Relaxed surfaces of LuMn2Al4 (I4/mmm)

Miller indices refer to the conventional cell with roughly a = 6.5 Å, c = 5.2 Å. A slab's termination, or an adsorbate's site, needn't be the most stable one. Unless it was free, the lattice is the bulk crystal's, which may come from another functional.

A (110) slab (16 Al, 4 Lu and 8 Mn atoms, net moment 1.5 μB), relaxed in r2SCAN with the first 14 atoms held:
28
Lattice="5.1618 0 0 2.5809 4.6646 0 0 0 32.2125" pbc="T T F"
Al 0 0 12.328
Mn 1.29 2.332 12.823
Mn 3.871 2.332 12.823
Al 2.581 0 13.317
Lu 0 0 15.177
Al 2.581 1.82 15.177
Al 5.162 2.845 15.177
Al 2.581 0 17.036
Mn 1.29 2.332 17.531
Mn 3.871 2.332 17.531
Al 0 0 18.025
Lu 2.581 0 19.885
Al 5.162 1.82 19.885
Al 2.581 2.845 19.885
Al 2.581 0 7.463
Mn 1.29 2.332 8.217
Mn 3.871 2.332 8.217
Al 0 0 8.369
Lu 2.581 0 10.398
Al 5.162 1.776 10.483
Al 2.581 2.889 10.483
Al 0 0 21.757
Mn 1.29 2.332 22.217
Mn 3.871 2.332 22.217
Al 2.581 0 22.739
Lu 0 0 24.644
Al 2.581 1.774 24.599
Al 5.162 2.891 24.599

A (110) slab (32 Al, 8 Lu and 16 Mn atoms), relaxed in r2SCAN:
56
Lattice="5.331 0 0 0.3329 9.0331 0 0 0 34.0719" pbc="T T F"
Lu 2.789 1.435 7.825
Al 5.032 5.59 7.961
Al 0.151 2.979 8.061
Al 0.086 0.204 9.172
Al 2.861 4.392 9.178
Mn 4.312 6.845 10.002
Al 1.652 6.832 10.098
Mn 2.68 0.052 10.227
Mn 1.514 2.319 10.213
Mn 0.303 4.554 10.221
Al 4.16 2.316 10.395
Lu 0.065 0.037 12.158
Lu 2.903 4.577 12.157
Al 5.445 5.991 12.317
Al 3.188 7.652 12.324
Al 2.572 1.429 12.411
Al 0.396 3.182 12.413
Al 4.152 2.305 14.222
Al 1.65 6.816 14.193
Mn 2.737 0.041 14.723
Mn 1.488 2.305 14.732
Mn 0.234 4.564 14.722
Mn 4.317 6.819 14.665
Al 0.074 0.048 15.115
Al 2.899 4.56 15.115
Al 1.64 0.918 17.043
Lu 4.154 2.307 17.05
Al 1.336 3.693 17.042
Al 4.472 5.434 17.031
Lu 1.655 6.823 17.024
Al 4.167 8.21 17.032
Al 0.067 0.044 18.959
Al 2.906 4.565 18.959
Mn 4.32 6.822 19.341
Mn 2.733 0.048 19.351
Mn 1.485 2.302 19.409
Mn 0.238 4.558 19.35
Al 4.149 2.3 19.88
Al 1.653 6.822 19.852
Al 0.356 3.135 21.749
Al 5.404 5.946 21.662
Al 3.228 7.699 21.661
Al 2.613 1.475 21.757
Lu 0.07 0.06 21.917
Lu 2.897 4.553 21.916
Al 1.661 6.833 23.679
Mn 0.181 4.569 23.847
Mn 2.802 0.038 23.853
Mn 4.346 6.836 23.861
Al 4.151 2.315 23.976
Mn 1.481 2.328 24.072
Al 2.917 4.721 24.902
Al 0.363 8.909 24.896
Al 2.983 7.495 26.013
Al 2.202 1.074 26.112
Lu 0.29 5.952 26.249

A (101) slab (48 Al, 12 Lu and 24 Mn atoms), relaxed in r2SCAN:
84
Lattice="10.738 0 0 -2.4813 10.3692 0 0 0 27.4569" pbc="T T F"
Lu 10.411 0.273 7.742
Lu 3.802 5.457 7.742
Mn 1.562 3.008 8.611
Mn 6.917 3.015 8.622
Mn 0.308 8.2 8.622
Mn 5.69 8.192 8.611
Al 9.625 3.013 8.728
Al 3.015 8.197 8.728
Al 7.592 0.404 8.757
Al 2.454 0.555 8.776
Al 4.159 2.711 8.799
Al 0.982 5.588 8.757
Al 6.583 5.739 8.776
Al 8.287 7.896 8.799
Al 0.352 1.407 10.423
Al 2.865 4.551 10.429
Al 8.249 4.566 10.448
Al 4.48 6.591 10.423
Al 6.994 9.735 10.429
Al 1.639 9.751 10.448
Al 5.725 1.388 10.456
Al -0.884 6.573 10.456
Mn 5.588 4.072 10.684
Mn -1.022 9.257 10.684
Mn 0.257 4.048 10.762
Mn 4.385 9.232 10.762
Lu 2.891 1.965 11.626
Lu 8.28 1.959 11.587
Lu 1.67 7.144 11.587
Lu 7.02 7.149 11.626
Mn -1.035 5.067 12.719
Mn 4.344 5.058 12.731
Mn -2.266 10.243 12.731
Mn 3.094 10.252 12.719
Al 0.011 2.57 12.933
Al 5.384 2.58 12.927
Al 1.655 4.606 12.948
Al 7.02 4.601 12.937
Al -1.226 7.764 12.927
Al 4.14 7.754 12.933
Al 0.41 9.785 12.937
Al 5.784 9.791 12.948
Al 1.643 1.327 14.519
Al 7.008 1.321 14.509
Al 3.279 3.348 14.529
Al 8.652 3.358 14.524
Al 0.398 6.506 14.509
Al 5.771 6.511 14.519
Al 2.042 8.542 14.524
Al 7.408 8.532 14.529
Mn 4.319 0.869 14.726
Mn 9.698 0.86 14.738
Mn 3.088 6.045 14.738
Mn 8.448 6.054 14.726
Lu 5.772 3.963 15.831
Lu -0.838 9.147 15.831
Lu 0.383 3.968 15.87
Lu 4.512 9.153 15.87
Mn 8.407 1.88 16.695
Mn 1.797 7.064 16.695
Mn 3.075 1.855 16.773
Mn 7.204 7.04 16.773
Al 0.414 1.361 17.009
Al 5.798 1.377 17.028
Al 2.938 4.539 17.001
Al 8.312 4.521 17.034
Al 4.543 6.546 17.009
Al -0.812 6.561 17.028
Al 1.702 9.705 17.034
Al 7.066 9.724 17.001
Al 2.081 0.188 18.681
Al 7.681 0.339 18.699
Al 9.776 2.915 18.728
Al 4.504 3.216 18.658
Al 6.209 5.373 18.681
Al 1.071 5.524 18.699
Al 3.167 8.099 18.728
Al 8.633 8.401 18.658
Mn 1.746 2.912 18.835
Mn 7.101 2.92 18.845
Mn 0.492 8.104 18.845
Mn 5.874 8.097 18.835
Lu 4.861 0.47 19.715
Lu 8.99 5.655 19.715

A (310) slab (48 Al, 12 Lu and 24 Mn atoms, net moment 10.8 μB), relaxed in r2SCAN:
84
Lattice="5.1618 0 0 0 21.016 0 0 0 27.7794" pbc="T T F"
Mn 1.263 13.328 7.795
Mn 3.899 13.328 7.795
Al 2.581 8.8 7.895
Al 0 19.139 7.96
Al 0 10.788 8.123
Al 2.581 20.446 8.059
Lu 0 7.179 8.374
Lu 2.581 17.366 8.466
Al 0 0.832 8.931
Al 2.581 11.451 8.995
Al 0 15.282 9.168
Al 2.581 4.786 9.286
Al 0 3.75 9.573
Al 2.581 14.446 9.795
Mn 1.271 9.431 9.963
Mn 3.891 9.431 9.963
Mn 1.283 19.888 10.108
Mn 3.878 19.888 10.108
Al 2.581 7.21 10.15
Lu 2.581 1.901 10.283
Al 0 17.653 10.255
Lu 0 12.552 10.556
Al 0 7.56 11.219
Al 2.581 18.041 11.294
Al 0 0.459 11.586
Al 2.581 10.966 11.597
Mn 1.295 5.236 11.692
Mn 3.867 5.236 11.692
Mn 1.286 15.746 11.785
Mn 3.876 15.746 11.785
Al 0 10.054 12.108
Al 0 2.942 12.184
Al 2.581 20.555 12.175
Al 2.581 13.434 12.304
Lu 2.581 8.379 12.834
Lu 0 18.928 12.911
Al 2.581 3.235 13.07
Al 0 13.816 13.206
Al 0 6.71 13.674
Al 2.581 17.263 13.746
Mn 1.263 0.997 13.89
Mn 3.898 0.997 13.89
Mn 1.298 11.505 13.89
Mn 3.864 11.505 13.89
Al 2.581 5.747 14.034
Al 0 16.299 14.105
Al 0 9.193 14.574
Al 2.581 19.774 14.71
Lu 0 4.081 14.869
Lu 2.581 14.63 14.945
Al 2.581 9.575 15.475
Al 2.581 2.454 15.605
Al 0 20.067 15.595
Al 0 12.955 15.671
Mn 1.286 7.263 15.994
Mn 3.876 7.263 15.994
Mn 1.295 17.773 16.087
Mn 3.867 17.773 16.087
Al 0 1.534 16.193
Al 2.581 12.043 16.182
Al 2.581 4.968 16.485
Al 0 15.449 16.56
Lu 0 10.457 17.223
Lu 2.581 0.092 17.496
Al 0 5.356 17.524
Al 2.581 15.799 17.629
Mn 1.283 3.121 17.672
Mn 3.878 3.121 17.672
Mn 1.271 13.578 17.817
Mn 3.891 13.578 17.817
Al 2.581 8.563 17.984
Al 0 19.259 18.206
Al 2.581 18.223 18.493
Al 0 7.728 18.611
Al 0 1.161 18.848
Al 2.581 11.558 18.785
Lu 2.581 5.643 19.313
Lu 0 15.83 19.405
Al 2.581 2.563 19.72
Al 0 12.221 19.656
Al 0 3.87 19.82
Al 2.581 14.21 19.885
Mn 1.263 9.681 19.985
Mn 3.899 9.681 19.985

A (321) slab (48 Al, 12 Lu and 24 Mn atoms, net moment 1.5 μB), relaxed in r2SCAN:
84
Lattice="10.738 0 0 4.5347 12.2395 0 0 0 25.5901" pbc="T T F"
Lu 14.278 11.841 7.552
Mn 4.53 7.191 8.139
Mn 9.916 7.202 8.153
Al 11.357 9.588 8.243
Al 1.777 0.557 8.254
Al 7.313 1.035 8.311
Al 7.207 7.076 8.293
Al 12.581 7.101 8.314
Al 5.819 9.73 8.262
Al 10.99 2.69 8.727
Al 5.593 2.921 8.862
Mn 8.546 9.257 8.972
Lu 8.24 4.117 9.148
Mn 13.981 9.266 9.055
Lu 2.822 4.183 9.152
Al 5.499 5.419 9.814
Al 10.849 5.389 9.779
Mn 12.609 11.331 9.842
Al 3.914 1.359 9.929
Al 9.952 11.304 9.938
Mn 7.261 11.251 10.007
Al 9.355 1.341 10.156
Al 4.565 11.222 10.22
Al 8.66 7.042 10.529
Al 3.307 7.052 10.545
Mn 1.417 1.132 10.785
Mn 6.766 1.163 10.84
Lu 5.866 8.4 10.911
Lu 11.217 8.369 10.922
Mn 10.909 3.279 11.428
Mn 5.555 3.285 11.547
Al 8.417 9.648 11.62
Al 13.71 9.644 11.632
Al 2.884 3.118 11.877
Al 8.228 3.136 11.903
Al 12.397 5.529 11.91
Al 7.028 5.562 11.938
Al 11.463 11.214 12.196
Al 6.15 11.231 12.298
Mn 4.354 5.399 12.379
Mn 9.72 5.387 12.371
Lu 4.164 0.356 12.688
Lu 9.462 0.273 12.902
Mn 3.068 7.47 13.211
Mn 8.441 7.482 13.219
Al 1.273 1.638 13.292
Al 6.698 1.655 13.394
Al 5.764 7.34 13.68
Al 11.132 7.307 13.652
Al 9.932 9.733 13.687
Al 4.539 9.751 13.713
Al 4.45 3.225 13.958
Al 9.743 3.221 13.97
Mn 12.605 9.583 14.043
Mn 7.252 9.589 14.162
Lu 6.944 4.5 14.668
Lu 12.295 4.469 14.679
Mn 6.006 11.737 14.805
Mn 11.395 11.706 14.75
Al 4.115 5.817 15.045
Al 9.5 5.827 15.061
Al 2.857 1.647 15.37
Al 8.805 11.528 15.434
Mn 10.9 1.618 15.583
Mn 5.551 1.538 15.748
Al 8.209 1.565 15.652
Al 14.247 11.51 15.661
Al 12.661 7.45 15.776
Al 7.311 7.48 15.811
Lu 4.6 8.686 16.438
Lu 9.92 8.752 16.442
Mn 4.18 3.603 16.535
Mn 9.614 3.612 16.618
Al 12.567 9.948 16.728
Al 7.17 10.179 16.864
Al 1.111 0.073 17.336
Al 1.603 3.138 17.328
Al 6.803 3.281 17.347
Al 5.579 5.767 17.277
Al 10.954 5.793 17.297
Al 10.847 11.834 17.279
Mn 8.244 5.667 17.437
Mn 2.893 5.678 17.451
Lu 3.882 1.028 18.039

A (301) slab (48 Al, 12 Lu and 24 Mn atoms), relaxed in r2SCAN:
84
Lattice="9.0392 0 0 4.2251 12.3498 0 0 0 26.4099" pbc="T T F"
Mn 9.063 3.616 7.744
Mn 6.656 9.791 7.744
Al 5.842 0.288 7.883
Al 4.461 3.818 7.882
Al 3.435 6.463 7.883
Al 11.093 9.993 7.882
Lu 6.509 6.14 7.957
Lu 13.141 12.315 7.957
Al 2.167 2.228 8.188
Al 9.705 6.088 8.245
Al 8.799 8.403 8.188
Al 7.298 12.263 8.245
Mn 6.754 2.683 8.71
Mn 4.347 8.857 8.71
Mn 4.501 1.789 9.657
Mn 11.133 7.964 9.657
Al 9.063 2.142 9.942
Al 6.656 8.316 9.942
Lu 2.222 4.468 10.036
Al 8.079 4.666 9.982
Lu 8.854 10.643 10.036
Al 5.672 10.841 9.982
Al 6.827 0.539 10.317
Al 5.356 4.309 10.321
Al 4.42 6.714 10.317
Al 11.988 10.484 10.321
Mn 2.321 0.945 10.721
Mn 8.953 7.12 10.721
Mn 0.095 0.086 11.697
Mn 6.728 6.261 11.697
Al 4.615 0.436 12.004
Al 3.654 2.895 12.011
Al 11.247 6.611 12.004
Al 10.286 9.07 12.011
Lu 6.842 2.727 12.166
Lu 4.435 8.901 12.166
Al 0.946 2.583 12.357
Al 9.043 5.003 12.377
Al 7.579 8.758 12.357
Al 6.636 11.178 12.377
Mn 4.519 5.385 12.685
Mn 11.151 11.56 12.685
Mn 2.309 4.522 13.725
Mn 8.942 10.697 13.725
Al 6.825 4.903 14.033
Al 4.418 11.078 14.033
Al 8.289 1.149 14.053
Al 5.882 7.324 14.053
Lu 2.393 1.005 14.244
Lu 9.025 7.18 14.244
Al 5.581 0.837 14.398
Al 4.621 3.296 14.406
Al 3.174 7.011 14.398
Al 11.253 9.471 14.406
Mn 9.14 3.646 14.713
Mn 6.733 9.821 14.713
Mn 6.914 2.787 15.689
Mn 4.507 8.962 15.689
Al 2.409 3.193 16.093
Al 10.512 5.598 16.089
Al 9.041 9.368 16.093
Al 8.105 11.773 16.089
Al 7.789 5.241 16.428
Lu 4.606 5.439 16.374
Al 5.382 11.416 16.428
Lu 11.238 11.614 16.374
Al 9.212 1.59 16.467
Al 6.805 7.765 16.467
Mn 4.735 1.943 16.753
Mn 11.367 8.118 16.753
Mn 2.482 1.049 17.7
Mn 9.114 7.224 17.7
Al 7.069 1.504 18.222
Al 6.163 3.819 18.164
Al 4.662 7.679 18.222
Al 3.756 9.994 18.164
Al 3.394 3.444 18.527
Lu 9.359 3.767 18.453
Al 2.367 6.089 18.528
Al 10.026 9.619 18.527
Lu 6.952 9.942 18.453
Al 9 12.264 18.528
Mn 0.172 0.116 18.666
Mn 6.804 6.291 18.666
